Relaxed point defects in SrNd2Os3Si9 (Fmm2)

Each is one defect in a periodic cell, named by the atoms that it adds and removes. Nearby atoms may have rearranged, and its site needn't be the most stable one. Unless it was free, the lattice is the bulk crystal's, which may come from another functional.

One Nd vacancy (Nd7Os12Si36Sr4), relaxed in r2SCAN:
59
Lattice="0 0 9.9517 -9.0506 0 -4.9759 0 -12.0517 0" pbc="T T T"
Sr -9.046 -6.026 -4.908
Sr -9.02 0 -4.869
Si -7.435 -10.466 -2.392
Si -4.548 -10.527 -2.37
Si -7.491 -7.562 -2.375
Si -4.505 -7.514 -2.391
Si -7.491 -4.49 -2.375
Si -4.505 -4.538 -2.391
Si -7.435 -1.586 -2.392
Si -4.548 -1.525 -2.37
Si -6.021 -9.045 -0.803
Si -3.031 -6.026 -0.823
Si -6.021 -3.007 -0.803
Si -3.033 0 -0.736
Nd -3.013 -9.038 0
Nd -6.056 -6.026 -0.029
Nd -3.013 -3.013 0
Nd -6.068 0 -0.018
Os -6.014 -9.038 1.54
Os -3.036 -6.026 1.528
Os -6.014 -3.013 1.54
Os -0.004 -9.045 1.573
Os -0.004 -3.007 1.573
Os -3.031 0 1.593
Si -7.479 -10.577 2.607
Si -4.53 -10.54 2.634
Si -1.562 -7.553 2.608
Si -7.495 -7.506 2.602
Si -4.538 -7.512 2.587
Si -7.495 -4.546 2.602
Si -4.538 -4.539 2.587
Si -1.562 -4.499 2.608
Si -7.479 -1.474 2.607
Si -4.53 -1.511 2.634
Si -1.546 -10.526 2.665
Si -1.546 -1.526 2.665
Si -3.025 -9.133 4.194
Si -6.027 -6.026 4.17
Si -0.015 -6.026 4.194
Si -3.025 -2.919 4.194
Si -5.895 0 4.181
Si -0.175 0 4.252
Nd -6.024 -9.041 4.946
Nd -3.015 -6.026 4.928
Nd -6.024 -3.01 4.946
Sr -0.009 -9.045 5.059
Sr -0.009 -3.006 5.059
Os -3.043 -9.049 6.533
Os -6.013 -6.026 6.518
Os -0.007 -6.026 6.549
Os -3.043 -3.002 6.533
Os -6.01 0 6.524
Os -0.01 0 6.579
Si -1.571 -10.578 7.6
Si -1.572 -7.502 7.571
Si -1.572 -4.55 7.571
Si -1.571 -1.474 7.6
Si -0.008 -9.064 9.173
Si -0.008 -2.987 9.173
